Relaxed structures: amorphous SiO2/HfO2 with an oxide layer of 50% Tc and 50% Zr

Each slab has the added oxide between SiO2 below and HfO2 above. Learned potentials melted, quenched and relaxed it. DFT then relaxed only its middle, for up to 12 steps.

A slab (Hf24O118Si24Tc4Zr4), relaxed in r2SCAN:
174
Lattice="10.5 0 0 0 10.5 0 0 0 31" pbc="T T F"
O 0.84 8.941 5.278
O 9.098 7.178 5.521
O 3.725 9.862 5.542
O 5.346 7.885 5.597
O 6.382 10.398 5.732
O 1.665 0.791 5.845
O 8.989 4.465 5.783
O 8.192 1.866 5.938
O 2.261 3.598 6.009
O 4.191 5.452 5.974
O 6.791 5.821 5.998
Si 2.143 9.735 5.982
Si 9.937 8.491 6.057
O 8.937 9.77 6.147
Si 5.168 9.394 6.165
Si 8.383 5.905 6.267
Si 7.77 0.373 6.446
Si 5.375 6.476 6.396
Si 1.586 2.216 6.607
Si 9.028 3.075 6.635
O 0.037 2.566 6.813
Si 2.922 4.879 6.801
O 1.899 6.135 7.04
O 2.336 8.826 7.344
O 10.449 7.977 7.512
Si 1.474 7.513 7.82
O 5.347 9.317 7.794
O 8.534 5.994 7.892
O 7.542 0.557 8.041
O 2.355 1.893 7.994
O 5.153 6.781 7.993
O 8.458 3.424 8.133
O 3.437 4.273 8.232
Si 5.214 8.133 8.908
Si 2.932 2.97 9.047
Si 8.52 4.809 9.003
O 1.426 7.27 9.406
Si 7.398 0.933 9.611
O 7.051 4.949 9.729
O 3.826 8.299 9.712
O 3.952 2.095 9.948
O 1.754 3.514 9.994
O 6.976 2.431 10.055
O 6.365 7.928 10.064
O 6.131 0.099 10.18
O 9.558 4.817 10.244
O 8.777 0.589 10.382
O 0.233 9.405 10.553
Si 6.586 3.815 10.774
Si 0.877 7.937 10.775
Si 10.098 0.246 11.247
O 5.027 3.931 11.25
O 0.581 1.554 11.257
Si 3.617 8.411 11.316
Si 4.255 2.524 11.496
Si 1.404 2.928 11.457
O 10.461 6.848 11.506
Si 10.094 5.295 11.732
Si 6.235 7.819 11.703
O 3.988 9.941 11.692
Si 5.512 10.495 11.669
O 2.134 8.102 11.78
O 4.684 7.425 12.031
O 2.822 2.653 12.247
O 7.349 3.987 12.181
O 0.667 4.162 12.181
O 5.283 1.5 12.255
O 7.161 6.701 12.342
O 6.442 9.328 12.352
O 9.821 10.43 12.792
Si 7.587 5.316 13.082
O 9.194 5.378 13.083
O 6.858 5.151 14.501
Hf 9.679 0.221 14.725
O 7.923 10.193 15.189
O 9.8 2.058 15.342
O 6.386 2.163 15.558
O 4.01 3.446 15.866
Hf 6.317 4.013 16.01
O 0.522 10.042 16.039
O 9.559 7.754 16.073
O 4.312 6.74 16.181
O 5.263 9.376 16.215
Zr 6.779 0.542 16.612
O 1.295 3.449 16.676
O 8.104 3.92 16.942
Tc 2.864 2.856 17.004
O 2.751 1.132 17.074
Tc 4.403 8.155 17.091
Hf 9.619 2.547 17.239
O 7.561 6.438 17.256
Tc 8.716 7.752 17.518
O 2.777 8.723 17.523
O 7.688 9.092 17.646
O 8.287 1.245 17.705
Hf 1.21 10.031 17.805
O 5.777 4.567 17.894
O 5.407 1.081 18.07
O 10.264 8.72 18.431
O 0.399 1.286 18.531
O 3.349 3.52 18.503
O 5.218 7.819 18.506
O 9.769 3.98 18.826
Hf 7.885 4.936 18.759
O 9.096 6.707 19.084
Hf 5.011 4.471 19.735
O 6.861 3.206 19.947
Zr 5.526 0.915 19.971
O 6.49 5.893 20.025
O 1.362 9.762 20.136
O 6.742 9.872 20.12
O 3.611 5.662 20.331
O 0.919 6.363 20.361
O 3.899 10.441 20.4
Hf 10.391 8.15 20.475
Hf 0.225 1.074 20.568
O 1.727 2.859 20.623
O 4.362 2.687 20.692
Zr 0.066 4.496 20.66
O 9.456 10.149 21.033
O 9.543 2.539 21.249
O 8.698 4.951 21.194
O 8.728 7.8 21.529
Hf 7.653 3.024 21.789
Zr 2.492 6.401 21.805
Hf 7.265 6.395 21.807
Hf 7.63 9.647 21.788
Hf 2.715 9.719 21.808
O 3.615 8.01 21.935
Tc 2.954 2.649 21.975
O 6.771 1.17 22.093
O 1.078 8.175 22.23
O 1.35 1.084 22.284
O 3.511 4.215 22.399
O 6.383 4.564 22.358
O 1.019 4.719 22.395
O 6.365 8.108 22.364
O 3.751 1.207 22.564
O 2.338 2.843 23.977
O 7.587 2.854 23.969
O 2.34 6.349 23.976
O 7.59 6.34 23.969
O 2.336 9.845 23.977
O 7.584 9.842 23.968
O 5.06 2.847 24.164
O 10.312 2.847 24.163
O 5.063 6.346 24.162
O 10.315 6.348 24.168
O 5.059 9.847 24.164
O 10.31 9.847 24.163
Hf 0.929 1.097 24.459
Hf 6.176 1.097 24.452
Hf 0.932 4.597 24.459
Hf 6.183 4.596 24.454
Hf 0.931 8.098 24.461
Hf 6.179 8.097 24.451
Hf 3.598 2.845 25.559
Hf 8.845 2.846 25.553
Hf 3.6 6.345 25.557
Hf 8.844 6.344 25.555
Hf 3.594 9.845 25.56
Hf 8.843 9.845 25.552
O 2.303 1.095 25.931
O 7.553 1.098 25.917
O 2.309 4.598 25.929
O 7.556 4.598 25.93
O 2.306 8.098 25.933
O 7.554 8.094 25.921
O 4.746 1.096 25.984
O 9.993 1.096 25.981
O 4.75 4.596 25.982
O 9.997 4.595 25.983
O 4.748 8.095 25.98
O 9.995 8.098 25.985

A slab (Hf24O118Si24Tc4Zr4), relaxed in r2SCAN:
174
Lattice="10.5 0 0 0 10.5 0 0 0 31" pbc="T T F"
O 9.739 0.756 5.306
O 1.187 9.284 5.436
O 9.006 8.667 5.634
O 8.738 3.546 5.733
O 8.251 6.157 5.718
Si 10.173 9.781 5.892
O 3.973 8.956 6.035
O 2.245 6.961 6.093
O 6.047 0.08 6.151
Si 9.345 2.083 6.217
O 5.645 2.652 6.243
O 3.972 4.904 6.242
O 6.487 8.022 6.304
Si 2.411 8.58 6.308
Si 8.047 7.609 6.431
Si 8.325 4.835 6.655
Si 5.438 9.182 6.71
O 3.032 2.526 6.761
O 0.265 2.458 6.883
Si 4.377 3.445 6.874
Si 6.451 1.424 6.955
Si 2.793 5.747 7.021
O 8.058 1.578 7.077
Si 1.647 2.975 7.515
O 1.712 4.614 7.493
O 6.914 4.845 7.501
O 10.213 9.863 7.513
O 9.506 5.06 7.767
O 2.159 9.079 7.843
O 8.411 7.379 8.04
O 3.34 6.514 8.334
O 4.755 3.789 8.434
O 0.404 7.352 8.437
O 5.422 9.258 8.354
O 5.941 1.275 8.488
Si 0.667 8.96 8.457
Si 9.608 6.411 8.665
O 1.731 2.239 8.944
Si 6.05 4.673 8.882
Si 5.423 0.014 9.387
O 5.62 6.075 9.546
Si 4.05 6.503 9.783
O 7.076 3.736 9.879
O 0.387 9.578 9.887
O 9.754 2.959 10.013
O 9.162 6.005 10.137
O 3.917 10.498 10.052
Si 0.853 2.646 10.294
O 3.805 7.902 10.528
O 3.477 5.321 10.69
O 6.398 10.374 10.693
Si 8.331 3.221 10.819
O 1.379 3.928 11.135
O 1.093 1.335 11.19
Si 3.559 9.356 11.189
Si 0.734 10.268 11.278
O 8.252 1.886 11.811
O 0.038 7.304 11.78
O 2.064 9.505 11.801
Si 2.623 4.678 11.883
O 8.466 4.402 11.962
Tc 8.989 6.175 11.985
Si 5.845 0.093 12.225
O 9.854 10.287 12.155
O 5.359 1.63 12.39
O 7.701 7.127 12.38
O 4.591 9.573 12.41
O 3.552 3.63 12.663
O 2.103 5.948 12.797
Si 0.782 6.802 13.172
Tc 9.35 1.226 13.309
O 10.269 2.582 13.304
Si 4.505 2.557 13.447
O 6.923 10.13 13.365
O 9.977 5.808 13.528
O 3.595 1.568 14.34
O 0.825 7.948 14.292
O 5.561 3.349 14.371
O 10.237 0.253 14.521
O 8.009 1.508 14.533
O 1.28 4.178 14.459
Si 7.187 0.081 14.92
O 6.569 7.486 15.16
O 7.659 4.97 15.583
Zr 10.215 8.886 15.681
O 8.181 9.616 15.744
O 5.889 0.311 15.84
O 3.501 4.855 15.88
Tc 1.911 4.276 16.036
O 9.105 7.151 15.981
Tc 7.448 6.553 16.228
Zr 3.746 1.1 16.286
Hf 5.842 3.799 16.283
O 4.449 8.455 16.453
O 1.915 2.618 16.641
O 0.885 5.354 16.95
O 2.019 0.104 16.962
O 4.465 2.673 17.032
O 5.775 5.684 17.035
O 0.797 8.344 17.188
O 9.592 1.431 17.323
O 7.114 2.832 17.377
Zr 5.888 9.321 17.517
Hf 2.956 8.827 17.744
O 7.339 7.368 17.916
O 4.341 0.015 17.982
O 2.913 6.761 17.966
Hf 0.803 1.354 18.15
Zr 8.07 1.733 18.626
Hf 0.859 6.788 18.705
Hf 4.717 6.237 18.786
O 7.207 10.332 18.814
O 9.727 5.496 18.95
O 4.713 8.37 19.09
O 0.993 2.955 19.247
O 3.923 4.504 19.227
O 0.027 0.25 19.562
O 2.015 8.553 19.594
O 6.61 5.22 19.698
O 8.813 3.039 19.943
Hf 8.126 6.54 19.912
O 9.949 7.772 19.961
O 1.547 5.687 20.128
Hf 0 4.19 20.394
O 6.764 1.737 20.512
O 7.17 8.154 20.465
O 3.971 6.665 20.835
Hf 0.064 9.384 20.929
Hf 6.924 10.087 20.859
Hf 3.34 4.753 21.043
Hf 7.018 3.662 21.071
Hf 3.536 8.619 21.065
O 8.639 4.993 21.512
O 5.057 9.847 21.575
O 8.769 10.075 21.638
O 5.209 4.331 21.715
O 1.88 9.732 21.714
O 1.556 4.116 21.785
O 3.453 3.306 23.293
O 6.941 3.303 23.296
O 10.428 3.305 23.29
O 3.463 8.558 23.286
O 6.953 8.555 23.291
O 10.443 8.556 23.288
O 3.448 0.585 23.479
O 6.947 0.585 23.488
O 10.444 0.584 23.481
O 3.451 5.832 23.489
O 6.947 5.834 23.494
O 10.445 5.831 23.488
Hf 1.696 4.725 23.773
Hf 5.199 4.72 23.782
Hf 8.693 4.719 23.779
Hf 1.697 9.974 23.766
Hf 5.199 9.97 23.769
Hf 8.695 9.97 23.772
Hf 3.445 2.056 24.874
Hf 6.943 2.057 24.881
Hf 10.44 2.057 24.873
Hf 3.454 7.311 24.873
Hf 6.951 7.31 24.88
Hf 10.449 7.308 24.874
O 1.687 3.355 25.24
O 1.704 8.608 25.237
O 5.204 8.607 25.249
O 1.694 0.916 25.291
O 5.19 0.91 25.297
O 8.696 0.91 25.299
O 5.193 3.353 25.258
O 8.687 3.354 25.257
O 1.7 6.169 25.297
O 5.198 6.165 25.305
O 8.702 6.163 25.303
O 8.7 8.606 25.251

A slab (Hf24O118Si24Tc4Zr4), relaxed in r2SCAN:
174
Lattice="10.5 0 0 0 10.5 0 0 0 31" pbc="T T F"
O 8.508 2.124 5.405
O 8 7.351 5.416
O 0.157 7.94 5.373
O 2.84 7.321 5.456
O 0.565 1.267 5.56
O 5.884 2.443 5.645
O 5.411 6.386 5.62
O 2.162 9.77 5.57
O 3.276 1.653 5.776
O 7.429 4.682 5.774
O 9.048 9.944 5.771
Si 9.534 1 6.038
Si 1.643 8.293 5.953
Si 9.2 8.319 6.022
Si 7.337 3.072 6.079
Si 6.974 6.236 6.092
Si 1.981 0.748 6.185
Si 3.934 6.487 6.315
O 3.195 5.057 6.54
Si 4.66 1.943 6.595
O 4.979 0.571 7.41
O 1.437 8.235 7.55
O 9.583 1.3 7.642
O 9.196 7.953 7.625
O 7.467 2.858 7.687
O 4.41 3.12 7.684
O 7.012 6.582 7.693
O 1.915 0.639 7.831
Si 3.121 4.091 7.828
O 4.149 7.168 7.756
O 1.792 3.168 7.96
O 7.395 0.229 8.257
Si 8.22 1.629 8.445
Si 5.835 0.018 8.663
Si 8.152 7.243 8.653
Si 1.863 1.843 8.922
O 5.354 9.026 9.037
Si 1.408 8.288 9.133
O 3.128 4.948 9.179
Si 4.303 7.813 9.217
O 8.669 6.023 9.596
O 0.898 6.854 9.709
O 7.695 8.383 9.714
O 2.921 8.518 9.675
O 0.461 9.397 9.846
O 3.202 1.894 9.868
O 8.475 2.138 9.931
O 5.767 0.958 9.972
O 0.671 1.803 10.002
O 4.625 6.632 10.341
Si 3.626 5.341 10.655
Si 8.614 5.769 11.207
O 4.182 3.949 11.327
Si 0.971 6.581 11.314
Si 7.699 8.605 11.327
Si 3.564 2.414 11.382
Si 8.38 2.695 11.441
O 8.009 4.287 11.514
Si 0.172 9.373 11.458
Si 6.042 0.775 11.553
Si 0.717 1.761 11.633
O 2.374 5.822 11.591
O 9.082 9.334 11.739
O 10.155 5.745 11.751
O 6.511 9.685 11.758
O 7.764 7.033 11.872
O 0.752 0.215 12.128
O 4.612 1.379 12.12
O 7.207 1.777 12.109
O 2.106 2.452 12.142
O 9.841 2.468 12.13
O 0.897 8.039 12.055
O 7.36 8.569 14.353
O 6.358 6.176 15.378
Tc 7.231 7.614 15.726
O 8.442 4.471 15.804
O 4.738 3.067 15.878
O 3.032 7.429 15.931
O 8.808 7.209 16.297
Zr 6.574 4.093 16.544
O 3.103 1.1 16.575
O 0.83 5.868 16.659
O 6.399 8.493 16.984
Tc 3.725 2.506 17.224
Tc 1.939 7.126 17.16
O 7.234 2.464 17.336
Hf 9.388 5.177 17.306
O 0.98 8.573 17.517
O 2.297 3.397 17.71
O 5.09 4.589 17.868
O 7.556 5.301 18.116
O 9.898 3.532 18.195
O 9.928 0.848 18.344
O 2.794 6.65 18.518
O 4.486 2.005 18.688
O 4.272 9.91 18.709
Zr 8.214 1.834 18.922
Zr 5.984 9.137 18.999
Hf 0.564 9.878 19.086
O 7.215 0.135 19.176
O 1.863 0.909 19.196
O 10.036 6.347 19.271
Hf 0.846 2.741 19.358
Hf 6.043 5.112 19.509
O 5.972 7.192 19.846
O 6.881 3.332 20.181
O 2.094 8.972 20.249
Zr 3.606 0.517 20.255
O 1.197 4.497 20.265
O 9.695 2.285 20.491
O 4.343 4.302 20.513
O 9.726 9.513 20.455
Tc 10.187 5.996 20.98
O 5.44 9.386 21.001
O 2.352 2.393 21.089
O 9.295 4.638 21.471
O 5.17 1.459 21.606
Hf 2.773 4.645 21.609
O 3.646 6.606 21.735
O 9.269 7.271 21.671
O 6.243 5.488 21.752
O 1.201 6.363 21.871
Hf 5.559 7.335 21.91
Hf 5.768 3.449 21.975
Hf 2.401 8.344 22.089
O 2.855 10.471 22.068
O 7.969 0.666 22.292
Hf 9.327 9.508 22.349
Hf 9.281 2.438 22.416
O 0.067 0.768 22.597
Hf 6.108 10.45 22.565
Hf 1.876 1.526 22.84
O 7.3 8.695 22.854
O 0.607 3.227 23.003
O 7.486 3.196 23
O 3.883 3.51 22.97
O 4.266 8.634 23.042
O 0.603 8.703 22.98
O 2.268 4.863 24.635
O 5.765 4.87 24.633
O 9.266 4.864 24.63
O 2.268 10.111 24.634
O 5.766 10.119 24.631
O 9.263 10.114 24.632
O 2.265 2.334 24.827
O 5.765 2.342 24.825
O 9.266 2.337 24.827
O 2.265 7.584 24.828
O 5.765 7.592 24.832
O 9.266 7.587 24.822
Hf 0.517 3.451 25.117
Hf 4.015 3.454 25.116
Hf 7.516 3.455 25.114
Hf 0.516 8.7 25.114
Hf 4.014 8.703 25.119
Hf 7.516 8.705 25.115
Hf 2.265 0.865 26.219
Hf 5.765 0.868 26.215
Hf 9.264 0.866 26.217
Hf 2.265 6.114 26.22
Hf 5.765 6.118 26.22
Hf 9.265 6.117 26.214
O 0.515 2.012 26.646
O 4.015 2.014 26.643
O 7.514 2.015 26.64
O 0.515 4.821 26.588
O 4.016 4.822 26.591
O 7.516 4.823 26.588
O 0.513 7.263 26.643
O 4.013 7.264 26.647
O 7.518 7.265 26.642
O 0.514 10.07 26.585
O 4.017 10.072 26.592
O 7.516 10.073 26.59

A slab (Hf24O118Si24Tc4Zr4), relaxed in r2SCAN:
174
Lattice="10.5 0 0 0 10.5 0 0 0 31" pbc="T T F"
O 2.934 7.616 5.184
O 2.021 5.082 5.337
O 2.283 10.496 5.552
O 10.009 3.853 5.703
O 4.697 5.555 5.742
Si 3.159 6.142 5.867
O 1.854 2.555 5.957
O 7.084 4.106 5.958
Si 1.091 3.98 6.136
Si 2.674 8.983 6.066
O 6.705 0.15 6.316
Si 2.622 1.268 6.536
O 4.266 1.364 6.523
Si 8.585 3.684 6.549
O 9.384 10.019 6.512
Si 6.032 5.204 6.632
O 4.204 9.258 6.643
Si 5.177 0.056 6.922
O 8.49 2.088 6.893
O 6.965 6.523 6.885
O 1.292 8.655 6.897
Si 8.154 0.487 7.043
O 9.471 7.399 7.115
Si 10.236 8.835 7.308
O 2.877 6.383 7.455
O 1.141 4.42 7.702
O 8.774 4.814 7.729
Si 8.352 6.4 7.748
O 2.164 1.002 8.095
O 5.543 4.683 8.105
Si 2.068 5.465 8.518
O 5.476 10.496 8.485
O 8.065 0.122 8.621
O 10.206 9.215 8.889
O 5.579 2.479 9.332
O 8.208 6.76 9.281
O 1.598 6.795 9.438
Si 2.274 0.591 9.646
Si 5.802 4.04 9.558
Si 5.232 0.971 9.78
O 2.308 9.444 9.809
Si 8.985 9.874 9.752
O 2.009 4.322 9.883
O 7.307 4.205 10.15
O 3.695 1.037 10.243
O 1.169 1.669 10.188
O 5.807 7.244 10.25
Si 7.382 7.529 10.405
O 7.743 9.056 10.351
O 4.697 4.846 10.453
Si 2.099 7.944 10.5
O 9.941 3.722 10.645
Si 1.033 3.237 10.688
O 6.082 0.604 11.092
O 9.777 10.338 11.08
Si 8.422 3.672 11.236
Si 4.82 6.316 11.15
O 3.429 7.177 11.208
O 8.089 2.153 11.672
O 1.024 8.325 11.66
O 7.945 7.077 11.834
Si 6.857 1.321 12.33
O 1.346 3.027 12.29
Si 0.181 9.613 12.253
O 3.692 9.759 12.357
O 5.673 5.944 12.52
O 8.118 4.597 12.553
O 1.187 0.301 12.758
Si 7.309 5.974 12.809
O 5.897 2.337 13.166
O 7.347 0.131 13.292
Si 1.45 1.802 13.374
O 9.753 9.002 13.422
O 5.769 8.432 13.55
Tc 4.36 9.363 13.822
O 2.907 1.928 14.048
O 7.588 6.605 14.27
Zr 7.987 9.107 14.336
O 0.254 1.927 14.511
O 4.849 0.25 14.671
Zr 4.731 2.454 14.757
O 3.146 8.6 14.835
O 5.056 4.538 15.412
O 9.051 0.122 15.489
O 2.736 6.005 15.504
Hf 6.677 5.908 15.949
O 7.112 8.508 16.037
O 7.804 4.339 16.085
Tc 10.036 1.445 16.175
O 2.834 3.396 16.284
O 5.652 1.938 16.366
O 0.83 7.805 16.442
Tc 3.585 4.884 16.55
O 4.895 6.904 16.638
O 10.469 3.156 16.714
Zr 3.049 7.865 16.832
O 0.704 0.582 16.986
O 8.553 1.86 17.276
O 9.928 5.859 17.597
Hf 8.854 3.932 17.676
O 7.232 6.435 17.725
O 2.595 6.069 17.844
Hf 6.278 8.228 17.85
Tc 0.203 7.356 18.015
O 4.317 9.061 17.95
O 4.384 4.594 18.123
Hf 6.316 1.556 18.183
O 7.014 10.149 18.271
O 9.461 8.446 18.367
O 1.875 8.483 18.477
O 7.165 3.352 18.8
O 4.481 1.522 18.901
O 1.969 3.856 19.681
O 0.733 6.697 19.665
O 9.624 0.692 19.813
O 9.56 3.892 19.76
Zr 3.287 5.532 19.833
O 6.995 8.09 19.813
Hf 3.233 9.311 19.805
O 4.268 7.31 20.043
Hf 8.08 9.944 20.05
O 2.094 0.462 20.096
Hf 3.204 2.267 20.163
O 7.024 1.237 20.364
Hf 7.902 3.114 20.678
O 4.472 4.148 20.716
O 4.888 9.784 20.87
Hf 0.553 4.091 21.22
O 10.005 9.074 21.154
Hf 0.304 0.549 21.34
Hf 5.763 7.945 21.392
O 2.068 5.644 21.567
Hf 0.448 7.392 21.566
O 2.399 8.662 21.615
O 1.579 2.3 21.683
O 7.291 4.77 21.709
O 4.179 1.841 21.841
O 9.444 2.304 21.867
O 9.891 5.681 21.948
O 7.252 9.588 21.895
Hf 5.612 0.458 22.468
Hf 5.468 4.293 22.507
O 6.611 2.49 22.644
O 4.698 6.229 22.577
O 7.078 7.327 22.948
O 1.522 0.194 23.204
O 5.049 8.885 23.205
O 9.533 0.169 23.327
O 1.157 4.049 23.329
O 1.376 7.309 23.344
Hf 2.733 2.057 23.466
Hf 8.339 1.914 23.618
O 3.782 3.876 23.619
Hf 2.676 5.67 23.643
Hf 8.372 5.737 23.584
O 9.419 7.527 23.581
Hf 2.964 9.094 23.652
O 9.028 3.833 23.823
O 3.96 0.518 23.89
O 7.032 0.33 23.987
Hf 8.035 9.037 23.989
O 6.463 5.25 24.363
Hf 5.59 7.114 24.442
O 3.594 7.26 24.704
Hf 0.34 0.267 24.917
Hf 0.164 3.882 25.023
Hf 0.279 7.42 25.042
O 1.552 2.099 25.129
O 9.548 1.917 25.311
O 1.633 9.145 25.282
O 1.545 5.524 25.352
O 9.569 5.708 25.364
O 6.865 8.24 25.394
O 9.606 9.177 25.467

A slab (Hf24O118Si24Tc4Zr4), relaxed in r2SCAN:
174
Lattice="10.5 0 0 0 10.5 0 0 0 31" pbc="T T F"
O 0.076 7.246 5.275
O 2.615 6.814 5.451
O 7.717 6.801 5.804
O 5.443 2.107 5.942
O 3.907 4.44 5.856
O 1.752 9.341 5.917
O 6.523 4.466 5.993
Si 1.427 7.761 6.027
O 3.986 0.092 6.101
O 5.176 6.732 6.093
Si 9.23 7.217 6.204
Si 3.738 6.014 6.284
O 6.92 10.473 6.287
Si 5.208 3.607 6.419
O 9.103 8.836 6.39
Si 5.449 0.635 6.621
Si 6.545 5.991 6.56
Si 2.524 10.424 6.849
O 1.488 1.186 7.074
Si 8.323 10.082 7.058
O 9.539 5.99 7.248
O 9.348 0.839 7.26
O 10.342 3.313 7.289
O 1.266 7.563 7.643
Si 0.108 1.765 7.769
O 3.376 6.123 7.868
O 5.057 3.62 8.035
Si 10.142 4.735 8.069
O 5.37 0.556 8.24
O 6.45 5.825 8.211
O 2.964 9.984 8.367
O 7.96 9.428 8.484
Si 2.001 6.512 8.639
O 1.083 5.178 8.68
Si 5.653 4.68 9.098
Si 4.172 0.146 9.246
O 0.466 1.702 9.346
O 9.193 4.607 9.378
O 3.84 1.606 9.95
Si 7.47 9.583 9.997
O 6.442 3.476 10.063
O 2.17 7.176 10.062
O 6.186 8.607 10.07
O 4.613 5.309 10.154
O 8.712 2.249 10.254
O 6.929 0.567 10.417
O 4.122 9.796 10.625
Si 7.204 2.188 10.737
O 7.306 6.402 10.731
Si 10.226 2.034 10.757
Si 9.536 4.728 10.97
O 8.607 8.829 10.959
O 9.897 6.348 11.193
O 0.12 3.543 11.315
Si 5.154 8.751 11.296
Si 8.55 7.28 11.42
Si 3.668 1.896 11.537
Si 2.619 7.208 11.604
O 10.271 0.758 11.736
Si 4.234 4.984 11.706
O 4.216 7.52 11.655
O 3.874 3.447 11.848
O 8.274 4.455 12.007
O 2.276 1.37 12.092
Si 7.151 5.629 12.188
O 2.831 5.691 12.183
O 7.089 2.23 12.373
O 1.715 8.296 12.354
O 4.78 1.203 12.501
O 5.629 5.25 12.594
Zr 1.272 10.283 12.619
O 5.938 9.024 12.669
O 7.952 6.89 12.938
Si 6.003 1.682 13.409
O 3.533 9.746 14.065
O 5.528 2.959 14.428
O 6.363 0.547 14.467
Zr 5.401 9.287 14.545
O 0.869 10.189 14.494
O 9.311 2.974 14.849
O 7.202 5.094 15.078
Zr 2.227 9.172 15.503
O 7.147 8.321 15.598
Tc 5.899 4.218 15.652
O 4.56 5.253 15.922
O 1.222 7.638 16.048
O 4.143 8.141 16.004
O 0.541 4.871 16.089
Tc 10.242 3.317 16.207
O 0.902 2.115 16.414
O 5.384 10.333 16.755
O 3.985 2.192 16.858
O 8.995 6.54 16.895
Tc 7.78 7.738 17.115
O 6.318 3.583 17.158
O 2.629 10.345 17.224
O 6.316 6.715 17.384
Tc 4.123 0.667 17.524
Hf 0.657 6.508 17.527
O 8.769 9.145 17.465
O 9.221 3.498 17.599
Hf 4.25 6.855 17.602
O 2.514 5.883 17.898
O 0.264 7.871 18.943
O 4.421 8.276 18.991
O 7.49 7.99 19.131
O 4.545 0.538 19.232
O 0.365 0.191 19.332
O 4.573 5.66 19.346
O 0.716 2.906 19.407
O 4.095 3.095 19.439
O 0.452 5.373 19.355
O 7.599 0.011 19.516
O 7.576 2.813 19.496
O 7.684 5.288 19.477
Hf 9.439 9.422 19.603
Zr 2.316 4.112 19.691
Hf 9.341 3.936 19.771
Hf 5.951 4.053 19.845
Hf 5.968 9.309 19.855
Hf 0.697 1.366 20.896
Hf 7.684 6.642 20.939
Hf 0.628 6.839 20.87
O 2.358 7.808 20.915
Hf 7.642 1.443 20.985
Hf 4.073 6.852 20.956
Hf 4.002 1.627 21.074
O 9.355 7.897 21.055
O 9.414 2.554 21.201
O 2.348 2.752 21.245
O 5.922 7.865 21.196
O 5.851 2.606 21.274
O 2.446 5.356 21.285
O 5.808 0.072 21.413
O 9.38 0.057 21.414
O 2.47 0.258 21.393
O 5.956 5.308 21.444
O 9.39 5.325 21.397
O 7.647 1.246 23.075
O 0.651 1.251 23.078
O 4.141 1.25 23.077
O 0.654 6.498 23.059
O 4.137 6.498 23.06
O 7.647 6.492 23.056
O 0.649 3.968 23.27
O 4.149 3.969 23.271
O 7.649 3.964 23.261
O 0.652 9.223 23.26
O 4.147 9.223 23.261
O 7.649 9.219 23.254
Hf 2.398 5.086 23.549
Hf 5.899 5.08 23.544
Hf 9.399 5.08 23.544
Hf 2.399 10.342 23.558
Hf 5.899 10.336 23.553
Hf 9.4 10.336 23.553
Hf 0.651 7.746 24.645
Hf 4.147 7.747 24.646
Hf 7.649 7.745 24.64
Hf 0.649 2.499 24.665
Hf 4.149 2.499 24.664
Hf 7.649 2.497 24.661
O 2.398 1.204 25.04
O 5.899 1.201 25.03
O 9.399 1.199 25.033
O 9.4 6.449 25.012
O 2.397 6.453 25.024
O 5.897 6.452 25.011
O 2.399 3.648 25.083
O 5.902 3.646 25.083
O 9.395 3.644 25.082
O 2.399 8.896 25.077
O 5.901 8.892 25.072
O 9.398 8.889 25.07
